Relaxed structures from a DFT study of Zn on Ga's site at the intrinsic stacking fault on (111) in GaAs (F-43m)

They can include metastable forms, forms that only their symmetry keeps from distorting, and reference structures, such as a clean host or a free molecule. Many lattices were held, and may come from another functional. Learned potentials proposed many of the starting structures, and made any amorphous part.

A periodic cell with the fault and a point defect at one site (96 As, 95 Ga and 1 Zn atoms, charge -1), relaxed in r2SCAN:
192
Lattice="12.0318 -6.9465 0 0 13.8931 0 0 0 26.2312" pbc="T T T"
As 6.018 -3.472 2.438
As 10.03 -3.473 2.441
As 0.002 0.001 2.441
As 4.013 0.001 2.44
As 8.024 0.001 2.439
As 2.008 3.474 2.44
As 6.017 3.474 2.441
As 10.029 3.474 2.439
As 0.003 6.947 2.438
As 4.013 6.947 2.438
As 8.024 6.948 2.439
As 2.008 10.422 2.441
Ga 8.023 -4.629 3.261
Ga 2.008 -1.155 3.266
Ga 6.018 -1.156 3.262
Ga 10.029 -1.156 3.261
Ga 0.004 2.316 3.266
Ga 4.012 2.316 3.266
Ga 8.024 2.317 3.261
Ga 2.008 5.79 3.262
Ga 6.019 5.79 3.261
Ga 10.029 5.79 3.262
Ga 0.003 9.263 3.261
Ga 4.013 9.263 3.261
As 8.023 -4.629 5.713
As 2.007 -1.153 5.718
As 6.016 -1.156 5.715
As 10.027 -1.157 5.713
As 0.005 2.315 5.718
As 4.009 2.315 5.718
As 8.023 2.317 5.713
As 2.007 5.789 5.715
As 6.018 5.79 5.714
As 10.029 5.79 5.716
As 0.002 9.263 5.713
As 4.012 9.262 5.713
Ga 10.028 -5.786 6.539
Ga 4.011 -2.316 6.539
Ga 8.022 -2.314 6.538
Ga 6.018 1.161 6.539
Ga 10.028 1.159 6.535
Ga 0 4.632 6.539
Ga 4.014 4.631 6.539
Ga 8.024 4.633 6.538
Ga 2.007 8.104 6.538
Ga 6.018 8.106 6.535
Ga 0.004 11.578 6.539
Ga 2.007 1.159 6.561
As 10.028 -5.789 8.986
As 4.01 -2.314 8.986
As 8.022 -2.316 8.988
As 2.006 1.158 9.006
As 6.014 1.157 8.986
As 10.026 1.158 8.985
As 0.001 4.63 8.986
As 4.009 4.63 8.986
As 8.02 4.631 8.989
As 2.005 8.105 8.988
As 6.016 8.104 8.985
As 0 11.58 8.986
Ga 6.014 -3.473 9.813
Ga 10.029 -3.474 9.818
Ga 4.018 -0.005 9.843
Ga 8.02 0.002 9.812
Ga 2.005 3.482 9.843
Ga 6.014 3.472 9.819
Ga 10.029 3.474 9.813
Ga -0.001 6.945 9.813
Ga 4.011 6.945 9.813
Ga 8.023 6.948 9.813
Ga 12.025 6.943 9.843
Ga 2.005 10.422 9.818
As 10.037 -3.482 12.283
As 0.016 0.009 12.283
As 3.991 0.009 12.284
As 8.028 -0.004 12.277
As 12.027 0.007 12.277
As 2.003 3.452 12.284
As 6 3.464 12.283
As 10.018 3.467 12.277
As 8.011 6.943 12.277
As 4.01 6.954 12.277
As 2.003 10.434 12.282
As 6.02 10.413 12.277
Ga 4.024 -2.289 13.081
Ga 8.029 -2.323 13.09
Ga 5.997 1.128 13.081
Zn 2.003 1.156 13.12
Ga 10.024 1.157 13.096
Ga 0.03 4.629 13.081
Ga 3.975 4.629 13.081
Ga 8.008 4.624 13.09
Ga 12.013 4.659 13.081
Ga 2.002 8.115 13.09
Ga 6.013 8.103 13.096
Ga 10.041 8.075 13.081
As 4.009 -2.305 15.56
As 8.02 -2.317 15.563
As 2.004 1.157 15.562
As 6.004 1.151 15.56
As 10.025 1.157 15.568
As 0.008 4.624 15.56
As 3.998 4.624 15.56
As 8.018 4.629 15.563
As 12.029 4.641 15.56
As 2.003 8.105 15.563
As 6.013 8.104 15.568
As 10.033 8.097 15.56
Ga 6.008 -3.469 16.378
Ga 10.031 -3.478 16.371
Ga 0.025 0.014 16.392
Ga 3.982 0.014 16.392
Ga 8.012 0.002 16.378
Ga 2.004 3.441 16.393
Ga 6.009 3.469 16.37
Ga 10.031 3.477 16.378
Ga 0 6.937 16.378
Ga 4.007 6.937 16.378
Ga 8.027 6.949 16.378
Ga 2.003 10.426 16.371
As 6.015 -3.473 18.84
As 10.028 -3.476 18.835
As 8.019 -0.003 18.839
As 6.011 3.47 18.835
As 10.024 3.473 18.839
As 0 6.946 18.84
As 4.008 6.946 18.839
As 8.02 6.944 18.839
As 2.004 10.422 18.835
As 4.014 -0.004 18.852
As 2.004 3.478 18.852
As 12.025 6.942 18.852
Ga 8.022 -4.632 19.654
Ga 2.004 -1.157 19.66
Ga 6.016 -1.159 19.663
Ga 10.026 -1.16 19.653
Ga 0.001 2.313 19.66
Ga 4.008 2.313 19.66
Ga 8.018 2.315 19.653
Ga 2.004 5.789 19.663
Ga 6.014 5.786 19.653
Ga 10.024 5.787 19.664
Ga 0 9.263 19.653
Ga 4.008 9.263 19.653
As 8.022 -4.632 22.115
As 2.006 -1.159 22.121
As 6.019 -1.16 22.122
As 10.027 -1.159 22.115
As -0.001 2.316 22.121
As 4.012 2.316 22.12
As 8.021 2.315 22.115
As 2.006 5.792 22.122
As 6.015 5.788 22.115
As 10.024 5.787 22.123
As 0 9.263 22.115
As 4.011 9.262 22.115
Ga 10.027 -5.789 22.938
Ga 4.012 -2.316 22.938
Ga 8.024 -2.317 22.938
Ga 2.006 1.157 22.937
Ga 6.017 1.157 22.938
Ga 10.027 1.158 22.934
Ga 0.001 4.632 22.937
Ga 4.011 4.631 22.937
Ga 8.019 4.629 22.938
Ga 2.006 8.107 22.938
Ga 6.016 8.104 22.934
Ga 0 11.577 22.938
As 10.028 -5.788 25.395
As 4.013 -2.315 25.395
As 8.025 -2.316 25.396
As 2.007 1.158 25.395
As 6.018 1.158 25.395
As 10.028 1.158 25.392
As 0.002 4.632 25.395
As 4.013 4.632 25.395
As 8.021 4.631 25.396
As 2.007 8.107 25.396
As 6.018 8.105 25.392
As 0.002 11.578 25.395
Ga 6.018 -3.472 26.215
Ga 10.03 -3.473 26.217
Ga 0.002 0.001 26.217
Ga 4.013 0.001 26.216
Ga 8.024 0.001 26.215
Ga 2.008 3.474 26.216
Ga 6.017 3.473 26.218
Ga 10.028 3.474 26.215
Ga 0.002 6.948 26.215
Ga 4.013 6.948 26.215
Ga 8.023 6.947 26.215
Ga 2.008 10.422 26.217

A periodic cell with the fault and a point defect at one site (96 As, 95 Ga and 1 Zn atoms, charge -1), relaxed in r2SCAN:
192
Lattice="12.0318 -6.9465 0 0 13.8931 0 0 0 26.2312" pbc="T T T"
As 6.012 -3.471 2.438
As 10.027 -3.476 2.441
As 0 0 2.445
As 4.008 0 2.442
As 8.021 0 2.442
As 2.005 3.471 2.441
As 6.02 3.475 2.438
As 10.028 3.475 2.441
As 0 6.942 2.438
As 4.011 6.946 2.442
As 8.024 6.947 2.441
As 2.004 10.421 2.442
Ga 8.017 -4.629 3.26
Ga 2.004 -1.157 3.275
Ga 6.014 -1.156 3.265
Ga 10.026 -1.161 3.265
Ga 0 2.314 3.275
Ga 4.016 2.318 3.26
Ga 8.024 2.317 3.265
Ga 2.006 5.786 3.265
Ga 6.019 5.79 3.265
Ga 10.028 5.789 3.275
Ga 0 9.257 3.26
Ga 4.008 9.263 3.265
As 8.018 -4.629 5.707
As 1.998 -1.153 5.724
As 6.012 -1.156 5.717
As 10.027 -1.163 5.717
As 0.001 2.306 5.724
As 4.016 2.317 5.707
As 8.026 2.318 5.717
As 2.006 5.784 5.717
As 6.02 5.791 5.716
As 10.035 5.793 5.724
As 0 9.257 5.707
As 4.007 9.264 5.717
Ga 4.003 -2.311 6.541
Ga 8.017 -2.317 6.535
Ga 6.019 1.163 6.535
Ga 10.031 1.153 6.535
Ga 0.001 4.62 6.541
Ga 4.017 4.63 6.534
Ga 8.031 4.636 6.54
Ga 2.002 8.1 6.535
Ga 6.015 8.109 6.534
Ga 10.014 -5.781 6.563
Ga 2.02 1.165 6.563
Ga 0.001 11.562 6.563
As 10.043 -5.798 8.992
As 4 -2.309 8.993
As 8.016 -2.311 8.987
As 1.992 1.149 8.992
As 6.024 1.161 8.987
As 10.026 1.15 8.987
As 0.001 4.618 8.993
As 4.018 4.635 8.987
As 8.034 4.638 8.992
As 2.007 8.097 8.987
As 6.009 8.107 8.987
As 0.001 11.595 8.992
Ga 6.007 -3.468 9.799
Ga 10.014 -3.5 9.789
Zn 0.002 0.001 9.801
Ga 3.996 0.026 9.789
Ga 8.022 0 9.801
Ga 2.02 3.447 9.789
Ga 6.027 3.479 9.799
Ga 10.058 3.475 9.788
Ga 0.001 6.936 9.799
Ga 4.011 6.946 9.801
Ga 8.039 6.973 9.788
Ga 1.976 10.421 9.789
As 6.016 -3.473 12.272
As 10.027 -3.485 12.268
As 0 0 12.254
As 4.001 0.005 12.268
As 8.021 0 12.273
As 2.006 3.462 12.268
As 6.017 3.474 12.271
As 10.037 3.479 12.268
As 0 6.946 12.272
As 4.011 6.946 12.273
As 8.032 6.952 12.268
As 1.996 10.425 12.268
Ga 10.056 -5.806 13.103
Ga 4.005 -2.313 13.084
Ga 8.028 -2.321 13.09
Ga 1.976 1.141 13.103
Ga 6.008 1.154 13.09
Ga 10.027 1.166 13.09
Ga 0 4.625 13.085
Ga 4.004 4.626 13.09
Ga 8.027 4.634 13.084
Ga 2.005 8.112 13.09
Ga 6.023 8.1 13.09
Ga 0 11.611 13.103
As 10.024 -5.787 15.575
As 4.01 -2.315 15.562
As 8.022 -2.316 15.564
As 2.009 1.16 15.576
As 6.016 1.158 15.564
As 10.027 1.158 15.564
As 0.001 4.629 15.562
As 4.011 4.631 15.564
As 8.023 4.632 15.561
As 2.006 8.105 15.564
As 6.017 8.104 15.564
As 0.001 11.574 15.575
Ga 6.015 -3.472 16.382
Ga 10.027 -3.473 16.387
Ga 0.001 0 16.386
Ga 4.012 0 16.387
Ga 8.022 0 16.382
Ga 2.006 3.473 16.388
Ga 6.019 3.475 16.382
Ga 10.027 3.474 16.387
Ga 0.001 6.945 16.382
Ga 4.012 6.947 16.382
Ga 8.022 6.947 16.387
Ga 2.006 10.42 16.387
As 6.016 -3.474 18.842
As 10.027 -3.472 18.846
As 0 0 18.845
As 4.012 -0.001 18.846
As 8.021 0 18.842
As 2.005 3.475 18.846
As 6.016 3.473 18.842
As 10.025 3.472 18.846
As 0 6.946 18.842
As 4.01 6.946 18.842
As 8.02 6.945 18.845
As 2.007 10.419 18.846
Ga 8.021 -4.631 19.661
Ga 2.005 -1.157 19.663
Ga 6.017 -1.159 19.663
Ga 10.027 -1.156 19.663
Ga 0 2.315 19.663
Ga 4.011 2.315 19.662
Ga 8.02 2.315 19.663
Ga 2.005 5.79 19.663
Ga 6.015 5.788 19.663
Ga 10.027 5.789 19.663
Ga 0 9.262 19.662
Ga 4.012 9.261 19.663
As 8.021 -4.631 22.12
As 2.005 -1.158 22.121
As 6.016 -1.158 22.121
As 10.026 -1.157 22.121
As 0 2.315 22.121
As 4.01 2.315 22.12
As 8.02 2.315 22.12
As 2.005 5.789 22.121
As 6.015 5.788 22.12
As 10.026 5.788 22.12
As 0 9.262 22.12
As 4.011 9.261 22.121
Ga 10.027 -5.789 22.942
Ga 4.011 -2.316 22.94
Ga 8.022 -2.316 22.942
Ga 2.005 1.158 22.942
Ga 6.016 1.157 22.942
Ga 10.027 1.158 22.942
Ga 0 4.631 22.941
Ga 4.01 4.631 22.942
Ga 8.021 4.631 22.94
Ga 2.005 8.105 22.942
Ga 6.016 8.104 22.942
Ga 0 11.578 22.942
As 10.027 -5.789 25.397
As 4.009 -2.315 25.395
As 8.021 -2.316 25.397
As 2.004 1.157 25.398
As 6.015 1.157 25.397
As 10.026 1.158 25.397
As 0 4.629 25.395
As 4.01 4.631 25.397
As 8.022 4.631 25.395
As 2.005 8.104 25.398
As 6.016 8.104 25.397
As 0 11.578 25.397
Ga 6.014 -3.473 26.217
Ga 10.027 -3.474 26.22
Ga 0 0 26.223
Ga 4.01 -0.001 26.22
Ga 8.021 0 26.22
Ga 2.005 3.473 26.22
Ga 6.018 3.474 26.217
Ga 10.026 3.474 26.22
Ga 0 6.944 26.218
Ga 4.011 6.946 26.22
Ga 8.022 6.946 26.22
Ga 2.005 10.42 26.22

A periodic cell with the fault and a point defect at one site (96 As, 95 Ga and 1 Zn atoms, charge -1), relaxed in r2SCAN:
192
Lattice="12.0318 -6.9465 0 0 13.8931 0 0 0 26.2312" pbc="T T T"
As 6.018 -3.474 2.439
As 10.027 -3.473 2.439
As 0 0 2.438
As 4.011 0 2.438
As 8.022 0 2.436
As 2.006 3.473 2.438
As 6.015 3.472 2.439
As 10.027 3.473 2.438
As 0.001 6.948 2.439
As 4.011 6.947 2.436
As 8.021 6.946 2.439
As 2.006 10.42 2.438
Ga 8.023 -4.632 3.261
Ga 2.006 -1.158 3.259
Ga 6.017 -1.158 3.258
Ga 10.027 -1.157 3.258
Ga 0.001 2.315 3.259
Ga 4.01 2.315 3.261
Ga 8.022 2.315 3.258
Ga 2.006 5.789 3.258
Ga 6.016 5.789 3.258
Ga 10.027 5.789 3.26
Ga 0.001 9.263 3.261
Ga 4.012 9.262 3.258
As 8.023 -4.632 5.716
As 2.005 -1.158 5.715
As 6.017 -1.158 5.713
As 10.027 -1.158 5.713
As 0.001 2.315 5.715
As 4.01 2.315 5.716
As 8.022 2.315 5.713
As 2.006 5.789 5.713
As 6.016 5.789 5.713
As 10.027 5.789 5.715
As 0.001 9.263 5.716
As 4.011 9.262 5.713
Ga 10.028 -5.789 6.541
Ga 4.012 -2.315 6.535
Ga 8.021 -2.316 6.536
Ga 2.005 1.157 6.541
Ga 6.017 1.158 6.536
Ga 10.028 1.157 6.536
Ga 0.001 4.631 6.536
Ga 4.012 4.631 6.536
Ga 8.022 4.631 6.536
Ga 2.006 8.104 6.536
Ga 6.017 8.105 6.536
Ga 0.001 11.579 6.541
As 10.029 -5.791 8.992
As 4.011 -2.316 8.987
As 8.021 -2.316 8.987
As 2.003 1.156 8.992
As 6.016 1.158 8.987
As 10.027 1.157 8.987
As 0 4.63 8.987
As 4.012 4.631 8.987
As 8.022 4.631 8.987
As 2.005 8.104 8.987
As 6.016 8.105 8.987
As 0 11.58 8.992
Ga 6.015 -3.473 9.817
Ga 10.027 -3.473 9.817
Ga 0.001 0 9.839
Ga 4.012 0 9.817
Ga 8.022 0 9.815
Ga 2.006 3.473 9.817
Ga 6.017 3.474 9.817
Ga 10.027 3.473 9.817
Ga 0.001 6.945 9.817
Ga 4.011 6.946 9.815
Ga 8.021 6.947 9.818
Ga 2.006 10.419 9.817
As 6.015 -3.474 12.28
As 10.027 -3.475 12.277
As 0 -0.001 12.296
As 4.009 0 12.277
As 8.021 -0.001 12.278
As 2.005 3.471 12.277
As 6.016 3.473 12.28
As 10.027 3.474 12.277
As 0 6.945 12.28
As 4.01 6.946 12.278
As 8.022 6.946 12.277
As 2.004 10.42 12.277
Ga 10.019 -5.786 13.136
Ga 4.008 -2.315 13.112
Ga 8.023 -2.317 13.107
Ga 2.012 1.161 13.136
Ga 6.014 1.155 13.107
Ga 10.025 1.159 13.107
Ga -0.001 4.629 13.112
Ga 4.008 4.63 13.107
Ga 8.022 4.631 13.112
Ga 2.006 8.105 13.107
Ga 6.017 8.102 13.107
Ga -0.001 11.568 13.136
As 10.044 -5.799 15.577
As 3.998 -2.308 15.575
As 8.016 -2.311 15.572
As 1.989 1.148 15.577
As 10.026 1.15 15.572
As 6.024 1.16 15.572
As 0 4.616 15.575
As 4.017 4.636 15.572
As 8.034 4.638 15.575
As 2.007 8.096 15.572
As 6.009 8.107 15.572
As 0 11.597 15.577
Ga 6.006 -3.467 16.38
Ga 10.013 -3.501 16.37
Zn 0.001 0 16.4
Ga 3.995 0.026 16.37
Ga 8.022 0 16.384
Ga 2.02 3.446 16.37
Ga 6.027 3.479 16.38
Ga 10.058 3.475 16.37
Ga 0.001 6.934 16.38
Ga 4.011 6.947 16.384
Ga 8.039 6.973 16.37
Ga 1.975 10.421 16.369
As 6.016 -3.473 18.84
As 10.034 -3.48 18.836
As 0 0 18.831
As 4.001 -0.003 18.836
As 8.021 0 18.843
As 1.998 3.466 18.836
As 6.016 3.473 18.84
As 10.029 3.482 18.836
As 0 6.946 18.84
As 4.011 6.946 18.843
As 8.031 6.943 18.836
As 2.003 10.429 18.835
Ga 8.027 -4.634 19.648
Ga 6.008 -1.154 19.65
Ga 4.006 2.313 19.648
Ga 8.029 2.321 19.65
Ga 2.005 5.779 19.65
Ga 6.025 5.792 19.65
Ga 0 9.267 19.648
Ga 4.004 9.267 19.65
Ga 10.028 -1.167 19.65
Ga 1.978 -1.142 19.662
Ga 0.001 2.284 19.662
Ga 10.054 5.804 19.662
As 8.023 -4.632 22.112
As 2.011 -1.161 22.124
As 6.016 -1.159 22.114
As 10.028 -1.158 22.114
As 0 2.322 22.124
As 4.009 2.314 22.112
As 8.021 2.316 22.114
As 2.005 5.789 22.114
As 6.017 5.787 22.114
As 10.021 5.785 22.124
As 0 9.264 22.112
As 4.011 9.263 22.114
Ga 10.029 -5.79 22.934
Ga 4.013 -2.316 22.938
Ga 8.022 -2.317 22.929
Ga 2.003 1.156 22.934
Ga 6.015 1.158 22.929
Ga 10.028 1.159 22.929
Ga 0.001 4.633 22.938
Ga 4.011 4.63 22.929
Ga 8.021 4.63 22.938
Ga 2.005 8.105 22.929
Ga 6.018 8.104 22.929
Ga 0.001 11.58 22.934
As 10.026 -5.788 25.394
As 4.014 -2.317 25.397
As 8.022 -2.316 25.391
As 2.006 1.158 25.394
As 6.016 1.157 25.39
As 10.027 1.158 25.391
As 0 4.634 25.397
As 4.011 4.631 25.39
As 8.019 4.629 25.397
As 2.006 8.105 25.39
As 6.017 8.104 25.391
As 0.001 11.577 25.394
Ga 6.019 -3.474 26.213
Ga 10.027 -3.473 26.212
Ga 0.001 0 26.212
Ga 4.012 0 26.212
Ga 8.022 0 26.209
Ga 2.006 3.474 26.212
Ga 6.014 3.472 26.213
Ga 10.027 3.473 26.212
Ga 0.001 6.949 26.213
Ga 4.011 6.947 26.209
Ga 8.022 6.946 26.212
Ga 2.006 10.42 26.212

A periodic cell with the fault and a point defect at one site (96 As, 95 Ga and 1 Zn atoms, charge -1), relaxed in r2SCAN:
192
Lattice="12.0318 -6.9465 0 0 13.8931 0 0 0 26.2312" pbc="T T T"
As 6.017 -3.473 2.431
As 10.029 -3.474 2.43
As 4.017 -0.003 2.441
As 8.021 -0.001 2.431
As 2.006 3.48 2.441
As 6.015 3.472 2.43
As 10.026 3.474 2.431
As 0.001 6.947 2.431
As 4.01 6.947 2.432
As 8.022 6.945 2.431
As 12.027 6.943 2.44
As 2.006 10.422 2.43
Ga 8.023 -4.631 3.247
Ga 10.028 -1.159 3.247
Ga 8.021 2.315 3.247
Ga 6.016 5.788 3.247
Ga 0.001 9.263 3.247
Ga 4.011 9.264 3.247
Ga 2.006 -1.155 3.251
Ga 6.018 -1.159 3.255
Ga 0.003 2.314 3.251
Ga 4.009 2.314 3.251
Ga 2.006 5.79 3.255
Ga 10.026 5.788 3.255
As 8.022 -4.631 5.708
As 2.005 -1.158 5.711
As 6.019 -1.159 5.714
As 10.027 -1.158 5.708
As -0.001 2.316 5.711
As 4.011 2.316 5.712
As 8.021 2.316 5.708
As 2.005 5.793 5.715
As 6.015 5.789 5.708
As 10.023 5.788 5.715
As 0 9.263 5.708
As 4.01 9.263 5.708
Ga 10.027 -5.788 6.529
Ga 4.011 -2.315 6.529
Ga 8.023 -2.316 6.53
Ga 2.005 1.158 6.529
Ga 6.016 1.158 6.529
Ga 10.027 1.158 6.527
Ga 0 4.632 6.529
Ga 4.011 4.632 6.529
Ga 8.019 4.63 6.531
Ga 2.005 8.108 6.531
Ga 6.016 8.105 6.527
Ga 0 11.578 6.529
As 10.026 -5.788 8.986
As 4.01 -2.315 8.986
As 8.022 -2.316 8.987
As 2.005 1.158 8.985
As 6.015 1.159 8.986
As 10.026 1.158 8.984
As -0.001 4.632 8.986
As 4.01 4.632 8.986
As 8.019 4.631 8.987
As 2.005 8.106 8.987
As 6.015 8.105 8.984
As -0.001 11.578 8.986
Ga 6.016 -3.473 9.811
Ga 10.027 -3.473 9.814
Ga 0 0.001 9.812
Ga 4.01 0.001 9.812
Ga 8.021 0.001 9.811
Ga 2.005 3.474 9.812
Ga 6.015 3.474 9.814
Ga 10.026 3.474 9.811
Ga -0.001 6.947 9.811
Ga 4.011 6.947 9.811
Ga 8.021 6.948 9.811
Ga 2.005 10.421 9.814
As 6.014 -3.473 12.278
As 10.026 -3.473 12.28
As 0 0.001 12.279
As 4.009 0 12.279
As 8.02 0.001 12.278
As 12.03 0 12.278
As 2.005 3.473 12.279
As 6.015 3.473 12.28
As 10.027 3.473 12.278
As 4.011 6.946 12.278
As 8.021 6.948 12.278
As 2.005 10.42 12.28
Ga 10.026 -5.789 13.11
Ga 4.01 -2.315 13.11
Ga 8.019 -2.315 13.107
Ga 2.004 1.158 13.112
Ga 6.014 1.157 13.11
Ga 10.026 1.158 13.11
Ga 0 4.631 13.11
Ga 4.009 4.63 13.11
Ga 8.022 4.632 13.107
Ga 2.004 8.102 13.107
Ga 6.015 8.104 13.109
Ga -0.001 11.578 13.11
As 10.029 -5.788 15.574
As 4.009 -2.314 15.574
As 8.018 -2.313 15.57
As 2.006 1.158 15.576
As 6.014 1.158 15.574
As 10.027 1.158 15.574
As 0.001 4.629 15.574
As 4.01 4.629 15.574
As 8.025 4.633 15.57
As 2.006 8.1 15.57
As 6.016 8.104 15.574
As 0.002 11.579 15.574
Ga 6.014 -3.472 16.398
Ga 10.023 -3.471 16.395
Ga 0.002 0.001 16.408
Ga 4.01 0.001 16.409
Ga 8.02 0.002 16.399
Ga 2.006 3.472 16.409
Ga 6.021 3.476 16.395
Ga 10.03 3.475 16.399
Ga 0 6.944 16.398
Ga 4.012 6.944 16.399
Ga 8.024 6.948 16.399
Ga 2.006 10.415 16.395
As 6.012 -3.471 18.849
As 10.024 -3.472 18.841
As 8.018 0.002 18.849
As 6.02 3.475 18.841
As 10.031 3.475 18.849
As 0.001 6.941 18.849
As 4.011 6.941 18.849
As 8.026 6.948 18.849
As 2.006 10.415 18.841
As 0.009 0.004 18.856
As 4.003 0.004 18.857
As 2.006 3.463 18.857
Ga 8.02 -4.626 19.667
Ga 12.02 -4.625 19.698
Ga 6.007 -1.153 19.672
Ga 10.022 -1.159 19.667
Ga 4.024 2.322 19.697
Ga 8.024 2.32 19.667
Ga 2.006 5.778 19.672
Ga 6.023 5.787 19.667
Ga 10.037 5.794 19.672
Ga 0.005 9.257 19.667
Ga 4.009 9.257 19.667
Ga 2.005 12.721 19.697
As 8.016 -4.628 22.121
As 6.005 -1.151 22.125
As 10.021 -1.155 22.121
As 2.006 -1.137 22.128
As 0.02 2.304 22.128
As 3.994 2.304 22.128
As 8.029 2.318 22.121
As 2.007 5.774 22.125
As 6.023 5.792 22.121
As 10.04 5.795 22.125
As 0.001 9.254 22.121
As 4.012 9.254 22.121
Ga 10.045 -5.764 22.917
Ga 8.011 -2.31 22.928
Ga 12.02 -2.344 22.916
Zn 2.007 1.157 22.946
Ga 6.001 1.183 22.917
Ga 10.028 1.157 22.93
Ga 4.026 4.603 22.917
Ga 8.034 4.637 22.928
Ga 2.007 8.091 22.928
Ga 6.017 8.104 22.93
Ga 0.033 11.579 22.917
Ga 3.981 11.579 22.916
As 10.037 -5.792 25.384
As 4.009 -2.307 25.384
As 8.022 -2.316 25.389
As 2.007 1.157 25.379
As 6.008 1.155 25.384
As 10.028 1.157 25.391
As 0.008 4.624 25.384
As 4.005 4.624 25.384
As 8.023 4.631 25.389
As 2.006 8.103 25.389
As 6.017 8.104 25.391
As 0.003 11.586 25.384
Ga 6.009 -3.468 26.199
Ga 10.033 -3.476 26.197
Ga 0.029 0.015 26.21
Ga 3.985 0.016 26.21
Ga 8.014 0.004 26.199
Ga 2.007 3.442 26.21
Ga 6.012 3.47 26.197
Ga 10.036 3.478 26.199
Ga 0.002 6.937 26.199
Ga 4.011 6.937 26.199
Ga 8.031 6.95 26.199
Ga 2.007 10.425 26.197
